Relaxed structures from a DFT study of Ru on Ti's site at the coherent twin boundary through the cations on (111) in TiN (Fm-3m)

They can include metastable forms and reference structures, such as a clean host or a free molecule. Learned potentials proposed many of the starting structures, and made any amorphous part.

A guest at one site (N126RuTi125), relaxed in r2SCAN:
252
Lattice="8.9782 0 0 -4.4891 7.7754 0 0 0 34.3876" pbc="T T T"
Ti 1.503 0.864 1.144
Ti 7.486 0.864 1.144
Ti 0.005 3.498 1.129
Ti -1.454 6.025 1.129
Ti 1.464 6.025 1.128
Ti 4.494 6.045 1.144
Ti 4.494 0.873 1.161
Ti 3.007 3.449 1.161
Ti 5.982 3.45 1.161
N 0.005 1.734 2.36
N 2.994 1.724 2.373
N 5.995 1.725 2.373
N -1.495 4.317 2.374
N 1.505 4.317 2.374
N 4.494 4.323 2.373
N -2.982 6.907 2.36
N 0.005 6.914 2.374
N 2.992 6.907 2.36
Ti -1.486 2.586 3.578
Ti 1.497 2.586 3.578
Ti 4.494 2.591 3.595
Ti -2.989 5.189 3.578
Ti 0.005 5.183 3.594
Ti 2.999 5.189 3.578
Ru -4.484 7.774 3.645
Ti -1.498 7.772 3.578
Ti 1.508 7.772 3.578
N 1.537 0.883 4.846
N 4.494 0.862 4.823
N 7.451 0.883 4.846
N 0.005 3.448 4.819
N 2.997 3.455 4.823
N 5.991 3.455 4.823
N -1.497 6.05 4.819
N 1.508 6.05 4.819
N 4.494 6.005 4.846
Ti 0.005 1.729 6.037
Ti -1.489 4.32 6.032
Ti 1.499 4.32 6.032
Ti -2.986 6.909 6.037
Ti 0.005 6.908 6.032
Ti 2.996 6.909 6.037
Ti 3.022 1.741 6.082
Ti 5.966 1.741 6.082
Ti 4.494 4.291 6.082
N -1.487 2.588 7.229
N 1.497 2.588 7.229
N 4.494 2.591 7.249
N -2.988 5.187 7.229
N 0.005 5.183 7.229
N 2.998 5.187 7.229
N -4.484 7.774 7.223
N -1.496 7.772 7.229
N 1.506 7.772 7.229
Ti 1.498 0.861 8.524
Ti 4.494 0.854 8.529
Ti 7.491 0.861 8.524
Ti 0.005 3.457 8.527
Ti 2.99 3.459 8.528
Ti 5.998 3.459 8.529
Ti -1.489 6.045 8.527
Ti 1.499 6.045 8.527
Ti 4.494 6.051 8.524
N 2.996 0 9.82
N 5.993 0 9.82
N -1.492 2.588 9.82
N 1.502 2.588 9.82
N 4.494 2.591 9.826
N -2.99 5.184 9.82
N 0.005 5.183 9.819
N 3 5.184 9.82
N -4.484 7.774 9.819
Ti 0.005 1.728 11.01
Ti 2.999 1.727 11.015
Ti 5.99 1.727 11.015
Ti -1.49 4.319 11.013
Ti 1.5 4.319 11.013
Ti 4.494 4.318 11.015
Ti -2.986 6.91 11.01
Ti 0.005 6.909 11.013
Ti 2.997 6.91 11.01
N 1.501 0.863 12.23
N 4.494 0.863 12.231
N 7.487 0.863 12.23
N 0.005 3.454 12.23
N 2.998 3.455 12.231
N 5.991 3.455 12.231
N -1.492 6.047 12.23
N 1.502 6.047 12.23
N 4.494 6.047 12.23
Ti -1.491 2.591 13.467
Ti 1.501 2.591 13.467
Ti 4.494 2.591 13.467
Ti -2.987 5.182 13.467
Ti 0.005 5.182 13.466
Ti 2.998 5.182 13.467
Ti -4.484 7.774 13.467
Ti -1.491 7.774 13.467
Ti 1.501 7.774 13.467
N 0.005 1.727 14.682
N 2.998 1.727 14.683
N 5.991 1.727 14.683
N -1.491 4.319 14.683
N 1.501 4.319 14.683
N 4.494 4.319 14.683
N -2.987 6.91 14.682
N 0.005 6.91 14.683
N 2.998 6.91 14.682
Ti 1.501 0.862 15.899
Ti 4.494 0.863 15.899
Ti 7.487 0.862 15.899
Ti 0.005 3.455 15.899
Ti 2.998 3.455 15.899
Ti 5.99 3.455 15.899
Ti -1.491 6.046 15.899
Ti 1.501 6.046 15.899
Ti 4.494 6.047 15.899
N -1.492 2.591 17.123
N 1.502 2.591 17.123
N 4.494 2.591 17.123
N -2.988 5.182 17.123
N 0.005 5.182 17.122
N 2.998 5.182 17.123
N -4.484 7.774 17.123
N -1.491 7.775 17.123
N 1.501 7.775 17.123
Ti 0.005 1.727 18.348
Ti 2.998 1.727 18.348
Ti 5.99 1.727 18.348
Ti -1.491 4.319 18.348
Ti 1.501 4.319 18.348
Ti 4.494 4.318 18.348
Ti -2.988 6.91 18.348
Ti 0.005 6.909 18.348
Ti 2.998 6.91 18.348
N 1.501 0.863 19.564
N 4.494 0.863 19.564
N 7.487 0.863 19.564
N 0.005 3.454 19.564
N 2.998 3.455 19.564
N 5.99 3.455 19.564
N -1.492 6.047 19.564
N 1.502 6.047 19.564
N 4.494 6.047 19.564
Ti -1.491 2.591 20.778
Ti 1.502 2.591 20.778
Ti 4.494 2.591 20.778
Ti -2.988 5.182 20.778
Ti 0.005 5.182 20.778
Ti 2.998 5.182 20.778
Ti -4.484 7.774 20.778
Ti -1.491 7.774 20.778
Ti 1.501 7.774 20.778
N 0.005 1.727 22.016
N 2.998 1.727 22.016
N 5.991 1.727 22.016
N -1.491 4.318 22.016
N 1.501 4.318 22.016
N 4.494 4.319 22.016
N -2.988 6.91 22.016
N 0.005 6.91 22.016
N 2.998 6.91 22.016
Ti 1.501 0.863 23.237
Ti 4.494 0.863 23.237
Ti 7.487 0.863 23.237
Ti 0.005 3.455 23.237
Ti 2.998 3.455 23.237
Ti 5.991 3.455 23.237
Ti -1.491 6.046 23.237
Ti 1.501 6.046 23.237
Ti 4.494 6.047 23.237
N -1.491 2.591 24.424
N 1.502 2.591 24.424
N 4.494 2.591 24.425
N -2.988 5.182 24.424
N 0.005 5.182 24.425
N 2.998 5.182 24.424
N -4.484 7.774 24.423
N -1.491 7.774 24.424
N 1.501 7.774 24.424
Ti 0.005 1.726 25.716
Ti 2.998 1.727 25.717
Ti 5.991 1.727 25.717
Ti -1.492 4.318 25.718
Ti 1.502 4.318 25.718
Ti 4.494 4.318 25.717
Ti -2.988 6.911 25.716
Ti 0.005 6.911 25.718
Ti 2.998 6.911 25.716
N 2.997 -0.001 27.012
N 5.991 -0.001 27.012
N -1.491 2.59 27.012
N 1.501 2.59 27.012
N 4.494 2.591 27.015
N -2.988 5.183 27.012
N 0.005 5.182 27.013
N 2.999 5.183 27.012
N -4.484 7.774 27.01
Ti 1.502 0.863 28.204
Ti 4.494 0.86 28.204
Ti 7.487 0.863 28.204
Ti 0.005 3.457 28.202
Ti 2.995 3.456 28.204
Ti 5.993 3.456 28.204
Ti -1.489 6.045 28.202
Ti 1.5 6.045 28.202
Ti 4.494 6.046 28.204
N 0.005 1.727 29.421
N 2.999 1.727 29.421
N 5.99 1.727 29.421
N -1.493 4.317 29.421
N 1.504 4.317 29.421
N 4.494 4.317 29.421
N -2.987 6.91 29.421
N 0.005 6.913 29.421
N 2.997 6.91 29.421
Ti 0.005 5.182 30.644
Ti 5.992 -0.001 30.658
Ti -1.491 2.589 30.658
Ti 1.501 2.589 30.658
Ti 4.494 2.591 30.657
Ti -2.989 5.184 30.658
Ti 2.999 5.184 30.658
Ti -4.484 7.774 30.665
Ti -1.493 7.775 30.658
N 1.504 0.864 31.873
N 4.494 0.86 31.872
N 7.485 0.864 31.873
N 0.005 3.454 31.875
N 2.996 3.456 31.872
N 5.993 3.456 31.872
N -1.491 6.046 31.875
N 1.502 6.046 31.875
N 4.494 6.044 31.873
Ti 0.005 1.717 33.088
Ti 2.999 1.727 33.09
Ti 5.99 1.727 33.09
Ti -1.494 4.317 33.098
Ti 1.504 4.317 33.098
Ti 4.494 4.318 33.09
Ti -2.996 6.915 33.088
Ti 0.005 6.914 33.098
Ti 3.006 6.915 33.088
N -1.489 2.59 34.32
N 1.499 2.59 34.32
N 4.494 2.591 34.313
N -2.987 5.185 34.32
N 0.005 5.182 34.294
N 2.997 5.185 34.32
N -4.484 7.774 34.317
N -1.494 7.773 34.32
N 1.504 7.773 34.32

A guest at one site (N126RuTi125), relaxed in r2SCAN:
252
Lattice="8.9782 0 0 -4.4891 7.7754 0 0 0 34.3876" pbc="T T T"
Ru 1.496 0.863 1.135
Ti 5.985 3.455 1.134
Ti 1.496 6.046 1.135
Ti 4.482 0.862 1.151
Ti 7.488 0.862 1.151
Ti 0.004 3.449 1.151
Ti 2.989 3.449 1.151
Ti -1.499 6.053 1.151
Ti 4.492 6.053 1.151
N -0.021 1.739 2.383
N 3.013 1.739 2.383
N 5.985 1.722 2.357
N -1.493 4.321 2.357
N 1.496 4.314 2.361
N 4.485 4.321 2.357
N -2.993 6.887 2.383
N -0.004 6.912 2.361
N 2.996 6.912 2.361
Ti 0.008 0.004 3.577
Ti 2.984 0.004 3.576
Ti 1.496 2.581 3.577
Ti 4.538 2.619 3.607
Ti 7.433 2.619 3.607
Ti 5.985 5.126 3.607
Ti 0.01 5.188 3.572
Ti 2.982 5.188 3.572
Ti 1.496 7.762 3.572
N 1.496 0.863 4.814
N 4.483 0.86 4.812
N 7.488 0.86 4.812
N 0.005 3.451 4.812
N 2.987 3.451 4.812
N 5.985 3.455 4.838
N 1.496 6.046 4.821
N -1.497 6.053 4.812
N 4.489 6.053 4.812
Ti 0.009 1.721 6.037
Ti 2.983 1.721 6.037
Ti 5.985 1.74 6.026
Ti -1.508 4.312 6.026
Ti 1.496 4.328 6.044
Ti 4.5 4.312 6.026
Ti -2.993 6.921 6.037
Ti 0.008 6.906 6.044
Ti 2.985 6.906 6.044
N 5.985 0.002 7.227
N -1.495 2.59 7.228
N 1.496 2.592 7.227
N 4.487 2.59 7.228
N -2.993 5.185 7.228
N -0.003 5.181 7.227
N 2.995 5.181 7.227
N -1.495 7.774 7.227
N 4.487 7.773 7.227
Ti 1.496 0.863 8.523
Ti 4.489 0.864 8.521
Ti 7.481 0.864 8.521
Ti -0.001 3.455 8.521
Ti 2.993 3.455 8.521
Ti 5.985 3.455 8.534
Ti -1.497 6.046 8.521
Ti 1.496 6.047 8.527
Ti 4.489 6.046 8.521
N -1.495 2.59 9.815
N 1.496 2.593 9.816
N 4.487 2.59 9.815
N -2.993 5.184 9.815
N 0 5.183 9.816
N 2.991 5.183 9.816
N -1.495 7.773 9.816
N 1.496 7.773 9.816
N 4.487 7.774 9.816
Ti -0.001 1.727 11.001
Ti 2.993 1.727 11.001
Ti 5.985 1.726 11.001
Ti -1.496 4.319 11
Ti 1.496 4.318 11.004
Ti 4.488 4.319 11
Ti -2.993 6.91 11.001
Ti -0.001 6.911 11.004
Ti 2.993 6.911 11.004
N 1.496 0.863 12.222
N 4.489 0.863 12.224
N 7.481 0.863 12.224
N -0.001 3.455 12.224
N 2.993 3.455 12.224
N 5.985 3.455 12.222
N -1.497 6.046 12.224
N 1.496 6.047 12.223
N 4.489 6.046 12.224
Ti 0 0 13.462
Ti 2.992 0 13.462
Ti -1.497 2.591 13.462
Ti 1.496 2.59 13.462
Ti 4.489 2.591 13.462
Ti -2.993 5.183 13.462
Ti 0 5.183 13.462
Ti 2.992 5.183 13.462
Ti 1.496 7.774 13.462
N 0 1.727 14.675
N 2.992 1.727 14.675
N 5.985 1.727 14.675
N -1.497 4.319 14.675
N 1.496 4.319 14.675
N 4.489 4.319 14.675
N -2.993 6.911 14.675
N -0.001 6.911 14.675
N 2.993 6.911 14.675
Ti 1.496 0.863 15.89
Ti 4.489 0.863 15.89
Ti 7.481 0.863 15.89
Ti -0.001 3.455 15.89
Ti 2.993 3.455 15.89
Ti 5.985 3.455 15.891
Ti -1.497 6.046 15.89
Ti 1.496 6.047 15.891
Ti 4.489 6.046 15.89
N 0 -0.001 17.116
N 2.992 -0.001 17.116
N 1.496 2.591 17.116
N 4.489 2.591 17.116
N 7.481 2.591 17.116
N 0 5.183 17.116
N 2.992 5.183 17.116
N 5.985 5.183 17.116
N 1.496 7.775 17.116
Ti 0 1.727 18.341
Ti 2.992 1.727 18.341
Ti 5.985 1.727 18.341
Ti -1.497 4.319 18.341
Ti 1.496 4.319 18.341
Ti 4.489 4.319 18.341
Ti -2.993 6.911 18.341
Ti -0.001 6.911 18.341
Ti 2.993 6.911 18.341
N 1.496 0.863 19.556
N 4.489 0.863 19.556
N 7.481 0.863 19.556
N 0 3.455 19.556
N 2.992 3.455 19.556
N 5.985 3.455 19.557
N -1.497 6.047 19.556
N 1.496 6.047 19.556
N 4.489 6.047 19.556
Ti 5.985 -0.001 20.77
Ti -1.496 2.591 20.77
Ti 1.496 2.591 20.77
Ti 4.489 2.591 20.77
Ti -2.993 5.183 20.77
Ti -0.001 5.183 20.77
Ti 2.993 5.183 20.77
Ti -1.496 7.774 20.77
Ti 4.489 7.774 20.77
N 0 1.727 22.008
N 2.992 1.727 22.008
N 5.985 1.727 22.008
N -1.497 4.319 22.008
N 1.496 4.319 22.009
N 4.489 4.319 22.008
N -2.993 6.911 22.008
N 0 6.911 22.009
N 2.992 6.911 22.009
Ti 1.496 0.863 23.227
Ti 4.489 0.863 23.228
Ti 7.482 0.863 23.228
Ti -0.001 3.455 23.228
Ti 2.992 3.455 23.228
Ti 5.985 3.455 23.228
Ti -1.497 6.047 23.228
Ti 1.496 6.047 23.226
Ti 4.489 6.047 23.228
N -1.497 2.591 24.417
N 1.496 2.591 24.418
N 4.489 2.591 24.417
N -2.993 5.183 24.417
N 0.001 5.183 24.416
N 2.992 5.183 24.416
N -1.496 7.774 24.418
N 1.496 7.773 24.416
N 4.488 7.774 24.418
Ti 0 1.727 25.711
Ti 2.992 1.727 25.711
Ti 5.985 1.727 25.713
Ti -1.497 4.319 25.713
Ti 1.496 4.319 25.71
Ti 4.489 4.319 25.713
Ti -2.993 6.911 25.711
Ti 0 6.91 25.71
Ti 2.992 6.91 25.71
N 5.985 0 27.005
N 1.496 2.591 27.006
N 4.49 2.591 27.004
N 7.481 2.591 27.004
N -0.002 5.182 27.005
N 2.994 5.182 27.005
N 5.985 5.181 27.004
N -1.496 7.774 27.006
N 4.488 7.774 27.006
Ti 1.496 0.863 28.201
Ti 4.486 0.867 28.192
Ti 7.484 0.867 28.192
Ti -0.003 3.45 28.192
Ti 2.995 3.45 28.192
Ti 5.985 3.455 28.2
Ti -1.502 6.046 28.192
Ti 1.496 6.046 28.176
Ti 4.494 6.046 28.192
N -0.002 1.728 29.413
N 2.994 1.728 29.413
N 5.985 1.723 29.412
N -1.494 4.32 29.412
N 1.496 4.32 29.411
N 4.486 4.32 29.412
N -2.993 6.908 29.413
N 0.001 6.909 29.411
N 2.991 6.909 29.411
Ti 4.49 2.591 30.648
Ti 7.48 2.591 30.648
Ti 5.985 5.181 30.648
Ti 0.01 0.005 30.651
Ti 2.982 0.004 30.651
Ti 5.985 0.005 30.655
Ti 1.496 2.579 30.651
Ti -0.006 5.179 30.655
Ti 2.998 5.179 30.655
N 1.496 6.046 31.849
N 1.496 0.863 31.874
N 4.485 0.863 31.869
N 7.485 0.863 31.869
N 0.002 3.452 31.869
N 2.99 3.452 31.869
N 5.985 3.454 31.866
N -1.498 6.049 31.869
N 4.49 6.049 31.869
Ti -0.003 1.728 33.079
Ti 2.995 1.728 33.079
Ti 5.985 1.729 33.09
Ti -1.499 4.317 33.09
Ti 4.491 4.317 33.09
Ti 1.496 4.356 33.053
Ti -2.993 6.907 33.079
Ti 0.032 6.891 33.053
Ti 2.96 6.891 33.053
N 5.985 0.003 34.311
N -1.491 2.587 34.311
N 1.496 2.616 34.287
N 4.483 2.587 34.311
N -2.993 5.189 34.311
N -0.004 5.18 34.311
N 2.996 5.18 34.311
N -1.475 7.762 34.287
N 4.467 7.762 34.287
